Relaxed structures: Pnma BaCu2Se2(001) on I-42d CuAlS2(110)

3 cells of BaCu2Se2(001) on 3 of CuAlS2(110), with [1-10] along [001]; the film is strained by +0.7% and −2.5% in the plane and +0.8% along its normal. The learned potential PET-MAD placed the film on the substrate, for up to three pairs of terminations. DFT then relaxed up to 6 Å on each side of the interface, with the rest of the substrate held and the rest of the film rigid, and the same atoms of each slab alone.

The interface (30 Al, 30 Ba, 90 Cu, 60 S and 60 Se atoms), relaxed in r2SCAN+rVV10:
270
Lattice="-8.5 6.0726 0 -2.2575 -12.1451 0 0 0 60.48" pbc="T T F"
S -9.675 -6.817 7.845
S -3.256 -6.817 7.845
S -5.337 -0.744 7.845
S -5.456 -9.793 8.218
S -7.537 -3.721 8.218
S -1.118 -3.721 8.218
Al -3.588 -8.724 8.766
Cu -7.893 -5.898 8.756
Cu -1.473 -5.898 8.756
Al -5.669 -2.652 8.766
Cu -3.554 0.174 8.756
Al -7.75 3.421 8.766
Cu -4.143 -6.31 9.866
Cu -6.224 -0.238 9.866
Cu -8.305 5.835 9.866
S -2.221 -9.961 10.026
S -4.302 -3.889 10.026
Al -8.628 -3.054 10.047
Al -2.209 -3.054 10.047
S -6.383 2.184 10.026
Al -4.29 3.019 10.047
S -6.422 -6.863 10.118
S -8.503 -0.79 10.118
S -2.084 -0.79 10.118
Cu -3.297 -9.123 11.872
S -9.659 -6.822 11.942
S -3.24 -6.822 11.942
Al -7.524 -6.062 11.913
S -7.547 -3.803 11.913
S -1.127 -3.803 11.913
Cu -5.378 -3.05 11.872
S -5.321 -0.749 11.942
Al -9.605 0.011 11.913
Al -3.186 0.011 11.913
S -3.208 2.269 11.913
Cu -7.459 3.022 11.872
S -2.25 -9.888 13.81
S -6.471 -6.812 13.761
Al -4.338 -6.073 13.785
S -4.331 -3.815 13.81
Cu -8.588 -3.036 13.785
Cu -2.169 -3.036 13.785
S -8.552 -0.739 13.761
S -2.133 -0.739 13.761
Al -6.419 0 13.785
Al 0 0 13.785
S -6.411 2.257 13.81
Cu -4.25 3.036 13.785
S -3.29 -6.852 15.626
S -5.371 -0.779 15.626
S -7.452 5.293 15.626
S -5.431 -9.848 15.676
Al -3.298 -9.109 15.651
Cu -7.548 -6.073 15.651
Cu -1.129 -6.073 15.651
S -7.512 -3.775 15.676
S -1.092 -3.775 15.676
Al -5.379 -3.036 15.651
Cu -3.21 0 15.651
Al -7.46 3.036 15.651
S -2.221 -9.848 17.492
S -6.5 -6.852 17.541
Cu -4.338 -6.073 17.517
S -4.302 -3.775 17.492
Al -8.588 -3.036 17.517
Al -2.169 -3.036 17.517
S -8.581 -0.779 17.541
S -2.161 -0.779 17.541
Cu -6.419 0 17.517
Cu 0 0 17.517
S -6.383 2.297 17.492
Al -4.25 3.036 17.517
Cu -3.298 -9.109 19.383
S -9.681 -6.812 19.407
S -3.262 -6.812 19.407
Al -7.548 -6.073 19.383
Al -1.129 -6.073 19.383
S -7.54 -3.815 19.358
S -1.121 -3.815 19.358
Cu -5.379 -3.036 19.383
S -5.342 -0.739 19.407
Al -3.21 0 19.383
S -3.202 2.257 19.358
Cu -7.46 3.036 19.383
S -6.458 -6.847 21.185
S -4.306 -3.853 21.244
S -2.096 -0.789 21.19
Al -6.408 0.037 21.227
S -2.221 -9.864 21.275
Al -10.749 -6.051 21.255
Al -4.32 -6.108 21.273
Cu -8.561 -3.004 21.261
S -8.547 -0.702 21.254
S -6.45 2.295 21.25
Cu -4.251 3.003 21.262
Cu -2.12 -3.109 21.371
Cu -7.709 -6.07 22.922
S -5.215 -0.811 22.952
Al -7.642 3.14 23.007
S -5.3 -9.9 23.078
S -3.197 -6.865 23.106
S -7.524 -3.795 23.147
Al -5.388 -3.082 23.065
Cu -3.053 -0.036 23.121
Al -3.186 -9.127 23.18
Cu -9.579 0.132 23.166
S -7.587 5.369 23.168
S -1.239 -3.687 23.457
Cu -6.49 0.183 24.457
S -6.319 2.376 24.634
Al -6.49 -8.903 24.688
S -6.487 -6.728 24.702
S -8.333 -0.93 24.805
Cu -4.327 -6.025 24.918
S -4.543 -3.736 24.999
S -2.086 -9.906 25.075
Al -8.37 -3.156 25.183
S -2.277 -0.662 25.152
Al -2.522 -2.872 25.327
Cu -0.232 0.086 25.737
Cu -1.307 -6.166 26.188
Cu -7.089 3.512 26.37
Cu -7.116 -7.2 26.784
Cu -2.861 0.46 26.939
Cu -1.855 -8.681 27.012
Se -3.344 -6.763 27.01
Cu -7.523 -0.971 26.974
Se -3.894 2.633 26.955
Se -8.231 1.441 27.244
Cu -7.962 -3.317 27.596
Se -2.847 -3.064 27.828
Se -7.841 5.103 27.836
Se -6.55 -5.182 27.976
Cu -2.941 -11.04 28.087
Cu -4.316 -1.211 28.189
Cu -4.209 -4.935 28.397
Cu -0.642 -2.85 28.696
Cu -8.023 -6.76 28.956
Se -6.485 -1.496 29.146
Se -9.979 -3.476 29.3
Ba -5.914 1.746 29.337
Ba -4.661 -8.298 29.428
Se -2.731 0.435 29.399
Ba -1.176 -6.247 29.488
Ba -7.101 -4.234 30.964
Ba -3.462 -2.313 30.989
Ba -8.431 5.825 31.006
Se -7.498 -7.582 31.11
Se -3.955 -5.492 31.066
Se -8.802 2.578 31.087
Cu -1.844 -8.981 31.692
Cu -6.758 -0.884 31.692
Cu -3.172 1.14 31.692
Cu -5.431 -7.01 32.434
Cu -1.845 -4.986 32.434
Cu -6.759 3.111 32.434
Se -4.13 -9.131 32.484
Se -9.044 -1.035 32.484
Se -5.458 0.99 32.484
Se -9.289 -4.646 33.322
Se -5.703 -2.622 33.322
Se -2.117 -0.598 33.322
Cu -7.987 -6.767 33.372
Cu -4.401 -4.743 33.372
Cu -0.815 -2.718 33.372
Cu -3.074 -10.868 34.117
Cu -7.988 -2.771 34.117
Cu -4.402 -0.747 34.117
Se -5.911 -6.218 34.741
Se -2.325 -4.193 34.741
Se -7.239 3.903 34.741
Ba -2.729 -7.466 34.837
Ba -7.643 0.63 34.837
Ba -4.057 2.655 34.837
Ba -8.774 -5.441 36.389
Ba -5.188 -3.417 36.389
Ba -1.602 -1.393 36.389
Se -3.455 -10.265 36.484
Se -8.369 -2.168 36.484
Se -4.783 -0.144 36.484
Cu -5.532 -6.819 37.111
Cu -1.946 -4.795 37.111
Cu -6.86 3.302 37.111
Cu -1.943 -8.792 37.853
Se -6.83 -8.695 37.903
Se -3.244 -6.671 37.903
Cu -6.857 -0.696 37.853
Cu -3.271 1.328 37.853
Se -8.159 1.426 37.903
Se -6.587 -5.083 38.74
Se -3.001 -3.059 38.74
Se -7.915 5.038 38.74
Cu -2.975 -11.061 38.792
Cu -7.889 -2.964 38.792
Cu -4.303 -0.94 38.792
Cu -7.888 -6.957 39.537
Cu -4.302 -4.933 39.537
Cu -0.716 -2.909 39.537
Se -9.966 -3.511 40.161
Se -6.38 -1.486 40.161
Se -2.794 0.538 40.161
Ba -4.644 -8.336 40.256
Ba -9.559 -0.239 40.256
Ba -5.973 1.785 40.256
Ba -7.099 -4.286 41.807
Ba -3.513 -2.262 41.807
Ba -8.428 5.835 41.807
Se -7.505 -7.561 41.904
Se -3.92 -5.537 41.904
Se -8.834 2.56 41.904
Cu -1.844 -8.981 42.53
Cu -6.758 -0.884 42.53
Cu -3.172 1.14 42.53
Se -4.13 -9.131 43.322
Cu -5.431 -7.01 43.272
Cu -1.845 -4.986 43.272
Se -9.044 -1.035 43.322
Se -5.458 0.99 43.322
Cu -6.759 3.111 43.272
Cu -7.987 -6.767 44.21
Cu -4.401 -4.743 44.21
Se -9.289 -4.646 44.16
Cu -0.815 -2.718 44.21
Se -5.703 -2.622 44.16
Se -2.117 -0.598 44.16
Cu -3.074 -10.868 44.955
Cu -7.988 -2.771 44.955
Cu -4.402 -0.747 44.955
Se -5.911 -6.218 45.579
Se -2.325 -4.193 45.579
Se -7.239 3.903 45.579
Ba -2.729 -7.466 45.675
Ba -7.643 0.63 45.675
Ba -4.057 2.655 45.675
Ba -8.774 -5.441 47.227
Ba -5.188 -3.417 47.227
Ba -1.602 -1.393 47.227
Se -3.455 -10.265 47.322
Se -8.369 -2.168 47.322
Se -4.783 -0.144 47.322
Cu -5.497 -6.869 47.905
Cu -1.911 -4.845 47.905
Cu -6.826 3.252 47.905
Cu -1.921 -8.811 48.704
Cu -6.835 -0.715 48.704
Cu -3.249 1.31 48.704
Se -6.823 -8.705 48.755
Se -3.237 -6.681 48.755
Se -8.151 1.416 48.755
Se -6.606 -5.063 49.496
Se -3.021 -3.039 49.496
Se -7.935 5.058 49.496
Cu -2.998 -11.028 49.658
Cu -7.912 -2.931 49.658
Cu -4.326 -0.907 49.658
Cu -7.864 -6.997 50.33
Cu -4.278 -4.972 50.33
Cu -0.692 -2.948 50.33
Se -9.991 -3.432 51.071
Se -6.405 -1.408 51.071
Se -2.819 0.616 51.071
Ba -4.716 -8.245 51.163
Ba -9.63 -0.148 51.163
Ba -6.044 1.876 51.163
Ba -6.949 -4.423 52.429
Ba -3.363 -2.399 52.429
Ba -8.277 5.698 52.429
Se -7.561 -7.493 52.67
Se -3.975 -5.469 52.67
Se -8.889 2.628 52.67

The strained slab of Pnma BaCu2Se2(001) alone (30 Ba, 60 Cu and 60 Se atoms), relaxed in r2SCAN+rVV10:
150
Lattice="-8.5 6.0726 0 -2.2575 -12.1451 0 0 0 40.32" pbc="T T F"
Se -3.204 -6.942 7.124
Se -8.126 1.154 7.125
Se -4.541 3.181 7.106
Cu -5.579 -6.917 7.361
Cu -2.001 -4.884 7.368
Cu -6.917 3.204 7.358
Cu -2.166 -8.654 8.17
Cu -7.077 -0.557 8.166
Cu -3.526 1.464 8.166
Cu -7.901 -6.981 8.26
Cu -4.324 -4.943 8.268
Cu -0.741 -2.915 8.268
Se -6.662 -4.996 8.437
Se -3.081 -2.961 8.43
Se -7.984 5.127 8.446
Cu -2.949 -11.063 8.887
Cu -7.867 -2.965 8.877
Cu -4.293 -0.932 8.871
Ba -4.739 -8.185 10.141
Ba -1.151 -6.163 10.142
Se -9.892 -3.524 10.089
Se -6.311 -1.5 10.089
Se -2.726 0.532 10.081
Ba -6.075 1.941 10.142
Ba -6.996 -4.386 11.685
Ba -3.412 -2.359 11.68
Ba -8.326 5.735 11.689
Se -7.476 -7.559 11.828
Se -3.889 -5.535 11.827
Se -8.806 2.562 11.828
Cu -1.809 -8.999 12.412
Cu -6.723 -0.903 12.412
Cu -3.137 1.122 12.412
Se -4.095 -9.15 13.205
Cu -5.395 -7.028 13.155
Cu -1.809 -5.004 13.155
Se -9.009 -1.053 13.205
Se -5.423 0.971 13.205
Cu -6.724 3.093 13.155
Se -9.254 -4.664 14.042
Se -5.668 -2.64 14.042
Se -2.082 -0.616 14.042
Cu -7.952 -6.785 14.092
Cu -4.366 -4.761 14.092
Cu -0.78 -2.737 14.092
Cu -3.038 -10.886 14.837
Cu -7.953 -2.789 14.837
Cu -4.367 -0.765 14.837
Se -5.876 -6.236 15.462
Se -2.29 -4.212 15.462
Se -7.204 3.885 15.462
Ba -2.694 -7.484 15.557
Ba -7.608 0.612 15.557
Ba -4.022 2.636 15.557
Ba -8.738 -5.46 17.109
Ba -5.153 -3.435 17.109
Ba -1.567 -1.411 17.109
Se -3.419 -10.283 17.205
Se -8.334 -2.187 17.205
Se -4.748 -0.162 17.205
Cu -5.497 -6.837 17.831
Cu -1.911 -4.813 17.831
Cu -6.825 3.283 17.831
Cu -1.908 -8.811 18.573
Se -6.795 -8.713 18.624
Se -3.209 -6.689 18.624
Cu -6.822 -0.714 18.573
Cu -3.236 1.31 18.573
Se -8.123 1.408 18.624
Cu -2.939 -11.079 19.512
Se -6.552 -5.102 19.461
Se -2.966 -3.077 19.461
Cu -7.854 -2.982 19.512
Cu -4.268 -0.958 19.512
Se -7.88 5.019 19.461
Cu -7.853 -6.975 20.257
Cu -4.267 -4.951 20.257
Cu -0.681 -2.927 20.257
Se -9.931 -3.529 20.881
Se -6.345 -1.504 20.881
Se -2.759 0.52 20.881
Ba -4.609 -8.354 20.976
Ba -9.523 -0.257 20.976
Ba -5.938 1.767 20.976
Ba -7.064 -4.304 22.528
Ba -3.478 -2.28 22.528
Ba -8.392 5.817 22.528
Se -7.47 -7.579 22.624
Se -3.884 -5.555 22.624
Se -8.799 2.542 22.624
Cu -1.809 -8.999 23.25
Cu -6.723 -0.903 23.25
Cu -3.137 1.122 23.25
Se -4.095 -9.15 24.043
Cu -5.395 -7.028 23.993
Cu -1.809 -5.004 23.993
Se -9.009 -1.053 24.043
Se -5.423 0.971 24.043
Cu -6.724 3.093 23.993
Cu -7.952 -6.785 24.93
Cu -4.366 -4.761 24.93
Se -9.254 -4.664 24.88
Cu -0.78 -2.737 24.93
Se -5.668 -2.64 24.88
Se -2.082 -0.616 24.88
Cu -3.038 -10.886 25.675
Cu -7.953 -2.789 25.675
Cu -4.367 -0.765 25.675
Se -5.876 -6.236 26.3
Se -2.29 -4.212 26.3
Se -7.204 3.885 26.3
Ba -2.694 -7.484 26.395
Ba -7.608 0.612 26.395
Ba -4.022 2.636 26.395
Ba -8.738 -5.46 27.947
Ba -5.153 -3.435 27.947
Ba -1.567 -1.411 27.947
Se -3.419 -10.283 28.043
Se -8.334 -2.187 28.043
Se -4.748 -0.162 28.043
Cu -5.462 -6.887 28.625
Cu -1.876 -4.863 28.625
Cu -6.791 3.234 28.625
Cu -1.885 -8.829 29.424
Cu -6.8 -0.733 29.424
Cu -3.214 1.291 29.424
Se -6.788 -8.723 29.475
Se -3.202 -6.699 29.475
Se -8.116 1.398 29.475
Se -6.571 -5.081 30.217
Se -2.986 -3.057 30.217
Se -7.9 5.04 30.217
Cu -2.962 -11.046 30.379
Cu -7.877 -2.949 30.379
Cu -4.291 -0.925 30.379
Cu -7.829 -7.015 31.05
Cu -4.243 -4.991 31.05
Cu -0.657 -2.966 31.05
Se -9.956 -3.45 31.792
Se -6.37 -1.426 31.792
Se -2.784 0.598 31.792
Ba -4.681 -8.263 31.884
Ba -9.595 -0.167 31.884
Ba -6.009 1.858 31.884
Ba -6.913 -4.442 33.149
Ba -3.328 -2.417 33.149
Ba -8.242 5.679 33.149
Se -7.525 -7.511 33.39
Se -3.94 -5.487 33.39
Se -8.854 2.61 33.39

The interface (30 Al, 30 Ba, 90 Cu, 60 S and 60 Se atoms), relaxed in r2SCAN+rVV10:
270
Lattice="-8.5 6.0726 0 -2.2575 -12.1451 0 0 0 60.48" pbc="T T F"
S -9.675 -6.817 7.596
S -3.256 -6.817 7.596
S -5.337 -0.744 7.596
S -5.456 -9.793 7.969
S -7.537 -3.721 7.969
S -1.118 -3.721 7.969
Al -3.588 -8.724 8.517
Cu -7.893 -5.898 8.507
Cu -1.473 -5.898 8.507
Al -5.669 -2.652 8.517
Cu -3.554 0.174 8.507
Al -7.75 3.421 8.517
Cu -4.143 -6.31 9.616
Cu -6.224 -0.238 9.616
Cu -8.305 5.835 9.616
S -2.221 -9.961 9.777
S -4.302 -3.889 9.777
Al -8.628 -3.054 9.798
Al -2.209 -3.054 9.798
S -6.383 2.184 9.777
Al -4.29 3.019 9.798
S -6.422 -6.863 9.869
S -8.503 -0.79 9.869
S -2.084 -0.79 9.869
Cu -3.297 -9.123 11.623
Cu -5.378 -3.05 11.623
Cu -7.459 3.022 11.623
S -9.659 -6.822 11.693
S -3.24 -6.822 11.693
Al -7.524 -6.062 11.664
S -7.547 -3.803 11.663
S -1.127 -3.803 11.663
S -5.321 -0.749 11.693
Al -9.605 0.011 11.664
Al -3.186 0.011 11.664
S -3.208 2.269 11.663
S -6.471 -6.812 13.511
Al -4.338 -6.073 13.536
Cu -8.588 -3.036 13.536
Cu -2.169 -3.036 13.536
S -8.552 -0.739 13.511
S -2.133 -0.739 13.511
Al -6.419 0 13.536
Al 0 0 13.536
Cu -4.25 3.036 13.536
S -2.25 -9.888 13.561
S -4.331 -3.815 13.561
S -6.411 2.257 13.561
S -5.431 -9.848 15.426
Al -3.298 -9.109 15.402
S -3.29 -6.852 15.377
Cu -7.548 -6.073 15.402
Cu -1.129 -6.073 15.402
S -7.512 -3.775 15.426
S -1.092 -3.775 15.426
Al -5.379 -3.036 15.402
S -5.371 -0.779 15.377
Cu -3.21 0 15.402
Al -7.46 3.036 15.402
S -7.452 5.293 15.377
S -2.221 -9.848 17.243
S -4.302 -3.775 17.243
S -6.383 2.297 17.243
S -6.5 -6.852 17.292
Cu -4.338 -6.073 17.268
Al -8.588 -3.036 17.268
Al -2.169 -3.036 17.268
S -8.581 -0.779 17.292
S -2.161 -0.779 17.292
Cu -6.419 0 17.268
Cu 0 0 17.268
Al -4.25 3.036 17.268
Cu -3.298 -9.109 19.133
Al -7.548 -6.073 19.133
Al -1.129 -6.073 19.133
S -7.54 -3.815 19.109
S -1.121 -3.815 19.109
Cu -5.379 -3.036 19.133
Al -3.21 0 19.133
S -3.202 2.257 19.109
Cu -7.46 3.036 19.133
S -9.681 -6.812 19.158
S -3.262 -6.812 19.158
S -5.342 -0.739 19.158
S -8.496 -0.786 20.93
S -2.217 -9.887 20.951
Cu -6.5 -9.109 21
S -6.498 -6.805 21.001
Al -10.737 -6.064 20.996
Al -4.381 -6.032 20.954
Cu -2.206 -3.013 21.007
S -2.131 -0.714 21.019
Al -6.369 -0.01 21.039
S -6.397 2.25 21
S -4.376 -3.772 21.056
Cu -8.536 -3.085 21.062
Al -3.422 -9.107 22.689
S -3.326 -6.853 22.745
Cu -1.151 -6.177 22.734
S -0.988 -3.87 22.744
S -9.629 -6.824 22.818
Al -5.454 -3.033 22.936
S -5.325 -0.776 22.917
S -3.229 2.173 22.851
Al -7.388 3.057 22.862
Cu -7.406 -6.084 23.017
S -7.556 -3.771 23.028
Cu -3.021 -0.214 23.185
Al -2.394 -2.814 24.04
Cu -0.381 0.135 24.22
Cu -4.693 -6.054 24.32
S -2.323 -9.783 24.482
S -4.262 -3.839 24.706
Al -8.776 -2.768 24.705
Cu -6.634 0.036 24.651
S -6.368 2.344 24.715
S -8.836 -0.564 24.765
Al -4.172 2.963 24.78
S -6.584 -6.913 25.031
S -1.996 -1.02 25.185
Cu -3.032 -8.564 26.361
Se -2.681 1.88 26.398
Cu -1.71 -6.367 26.562
Se -5.585 -0.625 26.733
Cu -5.566 -8.026 26.872
Cu -6.79 1.679 26.898
Se -8.802 -3.421 26.956
Cu -3.56 0.095 27.642
Cu -6.973 -2.182 27.657
Se -3.781 -6.716 27.896
Se -8.988 1.415 27.904
Ba -3.616 -3.338 28.006
Se -5.45 3.424 28.134
Ba -8.444 4.658 28.064
Ba -7.032 -5.621 28.203
Ba -4.714 -9.572 29.666
Ba -9.571 -1.55 29.69
Se -2.785 -0.723 29.75
Se -10.014 -4.788 29.84
Ba -6.075 0.531 29.754
Se -6.355 -2.833 29.898
Cu -0.783 -4.151 30.242
Cu -4.254 -6.257 30.388
Cu -5.701 3.901 30.454
Se -3.022 -4.334 31.128
Se -6.563 -6.411 31.205
Cu -7.934 -4.309 31.176
Cu -4.295 -2.216 31.16
Cu -0.725 -0.187 31.164
Se -7.999 3.737 31.187
Se -3.279 -7.973 32.044
Se -8.193 0.124 32.044
Se -4.607 2.148 32.044
Cu -1.977 -10.093 32.094
Cu -6.891 -1.997 32.094
Cu -3.305 0.028 32.094
Cu -5.563 -8.122 32.839
Cu -1.978 -6.098 32.839
Cu -6.892 1.999 32.839
Se -8.401 -3.472 33.464
Se -4.815 -1.447 33.464
Se -1.229 0.577 33.464
Ba -8.804 -6.744 33.559
Ba -5.219 -4.72 33.559
Ba -1.633 -2.696 33.559
Ba -2.763 -8.768 35.111
Ba -7.678 -0.671 35.111
Ba -4.092 1.353 35.111
Se -5.944 -7.519 35.207
Se -2.358 -5.495 35.207
Se -7.273 2.602 35.207
Cu -8.022 -4.073 35.833
Cu -4.436 -2.049 35.833
Cu -0.85 -0.025 35.833
Cu -4.433 -6.046 36.576
Se -9.32 -5.949 36.626
Cu -0.847 -4.022 36.576
Se -5.734 -3.925 36.626
Se -2.148 -1.901 36.626
Cu -5.761 4.075 36.576
Se -4.163 -10.434 37.463
Cu -5.464 -8.315 37.514
Cu -1.879 -6.291 37.514
Se -9.077 -2.337 37.463
Se -5.491 -0.313 37.463
Cu -6.793 1.806 37.514
Cu -10.377 -4.211 38.259
Cu -6.792 -2.187 38.259
Cu -3.206 -0.162 38.259
Se -3.956 -6.837 38.883
Se -8.87 1.26 38.883
Se -5.284 3.284 38.883
Ba -7.134 -5.59 38.978
Ba -3.548 -3.566 38.978
Ba -8.462 4.531 38.978
Ba -4.675 -9.637 40.53
Ba -9.589 -1.54 40.53
Ba -6.003 0.484 40.53
Se -9.995 -4.815 40.626
Se -6.409 -2.791 40.626
Se -2.824 -0.767 40.626
Cu -4.333 -6.235 41.252
Cu -9.248 1.862 41.252
Cu -5.662 3.886 41.252
Se -6.62 -6.385 42.045
Se -3.034 -4.361 42.045
Cu -7.92 -4.264 41.995
Cu -4.334 -2.24 41.995
Cu -0.749 -0.216 41.995
Se -7.948 3.736 42.045
Cu -1.977 -10.093 42.932
Se -3.279 -7.973 42.883
Cu -6.891 -1.997 42.932
Cu -3.305 0.028 42.932
Se -8.193 0.124 42.883
Se -4.607 2.148 42.883
Cu -5.563 -8.122 43.677
Cu -1.978 -6.098 43.677
Cu -6.892 1.999 43.677
Se -8.401 -3.472 44.302
Se -4.815 -1.447 44.302
Se -1.229 0.577 44.302
Ba -8.804 -6.744 44.397
Ba -5.219 -4.72 44.397
Ba -1.633 -2.696 44.397
Ba -2.763 -8.768 45.949
Ba -7.678 -0.671 45.949
Ba -4.092 1.353 45.949
Se -5.944 -7.519 46.045
Se -2.358 -5.495 46.045
Se -7.273 2.602 46.045
Cu -8.022 -4.073 46.671
Cu -4.436 -2.049 46.671
Cu -0.85 -0.025 46.671
Cu -4.433 -6.046 47.413
Cu -0.847 -4.022 47.413
Cu -5.761 4.075 47.413
Se -9.32 -5.949 47.464
Se -5.734 -3.925 47.464
Se -2.148 -1.901 47.464
Se -4.153 -10.474 48.339
Cu -5.444 -8.365 48.329
Cu -1.858 -6.34 48.329
Se -9.068 -2.377 48.339
Se -5.482 -0.353 48.339
Cu -6.772 1.756 48.329
Cu -10.387 -4.204 49.256
Cu -6.801 -2.18 49.256
Cu -3.215 -0.156 49.256
Se -3.946 -6.854 49.673
Ba -7.104 -5.613 49.705
Ba -3.518 -3.588 49.705
Se -8.86 1.243 49.673
Se -5.274 3.267 49.673
Ba -8.432 4.508 49.705
Ba -4.753 -9.541 51.383
Ba -9.667 -1.444 51.383
Ba -6.081 0.58 51.383
Se -10.157 -4.698 51.635
Se -6.571 -2.674 51.635
Se -2.985 -0.65 51.635
Cu -4.51 -5.988 51.906
Cu -0.924 -3.964 51.906
Cu -5.838 4.133 51.906
Cu -7.845 -4.661 52.4
Cu -4.259 -2.637 52.4
Cu -0.673 -0.613 52.4
Se -6.521 -6.618 52.911
Se -2.935 -4.594 52.911
Se -7.849 3.503 52.911

The strained slab of Pnma BaCu2Se2(001) alone (30 Ba, 60 Cu and 60 Se atoms), relaxed in r2SCAN+rVV10:
150
Lattice="-8.5 6.0726 0 -2.2575 -12.1451 0 0 0 40.32" pbc="T T F"
Se -3.966 -10.695 7.033
Se -8.926 -2.517 7.035
Se -5.054 -0.777 6.966
Cu -4.799 1.531 7.308
Cu -5.314 -8.768 7.505
Cu -1.782 -6.663 7.585
Cu -6.886 -1.868 7.923
Cu -1.97 -10.007 8.029
Cu -3.13 -0.059 8.12
Se -4.098 -6.767 8.326
Se -5.376 3.531 8.344
Se -9.051 1.359 8.437
Ba -7.185 -5.394 8.57
Ba -3.562 -3.54 8.599
Ba -8.511 4.574 8.584
Ba -6.123 0.59 10.041
Ba -4.629 -9.694 10.245
Ba -9.561 -1.552 10.245
Se -9.96 -4.833 10.284
Se -6.395 -2.728 10.264
Se -2.758 -0.831 10.347
Cu -4.347 -6.246 10.7
Cu -0.824 -4.194 10.768
Cu -5.619 3.874 10.782
Se -6.614 -6.382 11.604
Cu -7.888 -4.258 11.631
Cu -4.367 -2.256 11.628
Cu -0.694 -0.253 11.646
Se -7.921 3.692 11.615
Se -3.078 -4.396 11.654
Cu -1.984 -10.091 12.546
Se -3.286 -7.971 12.496
Cu -6.899 -1.995 12.546
Cu -3.313 0.03 12.546
Se -8.2 0.126 12.496
Se -4.614 2.15 12.496
Cu -5.571 -8.12 13.291
Cu -1.985 -6.096 13.291
Cu -6.899 2.001 13.291
Se -8.408 -3.47 13.916
Se -4.822 -1.445 13.916
Se -1.237 0.579 13.916
Ba -8.812 -6.742 14.011
Ba -5.226 -4.718 14.011
Ba -1.64 -2.694 14.011
Ba -2.771 -8.766 15.563
Ba -7.685 -0.669 15.563
Ba -4.099 1.355 15.563
Se -5.952 -7.517 15.659
Se -2.366 -5.493 15.659
Se -7.28 2.604 15.659
Cu -8.029 -4.071 16.285
Cu -4.443 -2.047 16.285
Cu -0.858 -0.023 16.285
Cu -4.44 -6.044 17.027
Cu -0.855 -4.02 17.027
Cu -5.769 4.077 17.027
Se -9.328 -5.947 17.078
Se -5.742 -3.923 17.078
Se -2.156 -1.899 17.078
Se -4.17 -10.432 17.915
Se -9.084 -2.335 17.915
Se -5.499 -0.311 17.915
Cu -5.472 -8.313 17.966
Cu -1.886 -6.289 17.966
Cu -6.8 1.808 17.966
Cu -10.385 -4.209 18.711
Cu -6.799 -2.185 18.711
Cu -3.213 -0.16 18.711
Se -3.963 -6.835 19.335
Se -8.878 1.262 19.335
Se -5.292 3.286 19.335
Ba -7.142 -5.588 19.43
Ba -3.556 -3.564 19.43
Ba -8.47 4.533 19.43
Ba -4.682 -9.635 20.982
Ba -9.597 -1.538 20.982
Ba -6.011 0.486 20.982
Se -10.003 -4.813 21.078
Se -6.417 -2.789 21.078
Se -2.831 -0.765 21.078
Cu -4.341 -6.233 21.704
Cu -9.255 1.864 21.704
Cu -5.67 3.888 21.704
Cu -7.928 -4.262 22.447
Cu -4.342 -2.238 22.447
Cu -0.756 -0.214 22.447
Se -6.627 -6.383 22.497
Se -3.041 -4.359 22.497
Se -7.956 3.738 22.497
Se -3.286 -7.971 23.334
Se -8.2 0.126 23.334
Se -4.614 2.15 23.334
Cu -1.984 -10.091 23.384
Cu -6.899 -1.995 23.384
Cu -3.313 0.03 23.384
Cu -5.571 -8.12 24.129
Cu -1.985 -6.096 24.129
Cu -6.899 2.001 24.129
Ba -8.812 -6.742 24.849
Ba -5.226 -4.718 24.849
Se -8.408 -3.47 24.753
Ba -1.64 -2.694 24.849
Se -4.822 -1.445 24.753
Se -1.237 0.579 24.753
Ba -2.771 -8.766 26.401
Ba -7.685 -0.669 26.401
Ba -4.099 1.355 26.401
Se -5.952 -7.517 26.497
Se -2.366 -5.493 26.497
Se -7.28 2.604 26.497
Cu -8.029 -4.071 27.123
Cu -4.443 -2.047 27.123
Cu -0.858 -0.023 27.123
Cu -4.44 -6.044 27.865
Se -9.328 -5.947 27.916
Cu -0.855 -4.02 27.865
Se -5.742 -3.923 27.916
Se -2.156 -1.899 27.916
Cu -5.769 4.077 27.865
Se -4.161 -10.472 28.791
Cu -5.451 -8.363 28.78
Cu -1.865 -6.338 28.78
Se -9.075 -2.375 28.791
Se -5.489 -0.351 28.791
Cu -6.78 1.758 28.78
Cu -10.395 -4.202 29.708
Cu -6.809 -2.178 29.708
Cu -3.223 -0.154 29.708
Se -3.954 -6.852 30.125
Se -8.868 1.245 30.125
Se -5.282 3.269 30.125
Ba -7.112 -5.611 30.157
Ba -3.526 -3.586 30.157
Ba -8.44 4.511 30.157
Ba -4.76 -9.539 31.835
Ba -9.675 -1.442 31.835
Ba -6.089 0.582 31.835
Se -10.164 -4.696 32.087
Se -6.579 -2.672 32.087
Se -2.993 -0.648 32.087
Cu -4.518 -5.986 32.358
Cu -0.932 -3.962 32.358
Cu -5.846 4.135 32.358
Cu -7.852 -4.659 32.852
Cu -4.267 -2.635 32.852
Cu -0.681 -0.611 32.852
Se -6.528 -6.616 33.363
Se -2.942 -4.592 33.363
Se -7.856 3.505 33.363
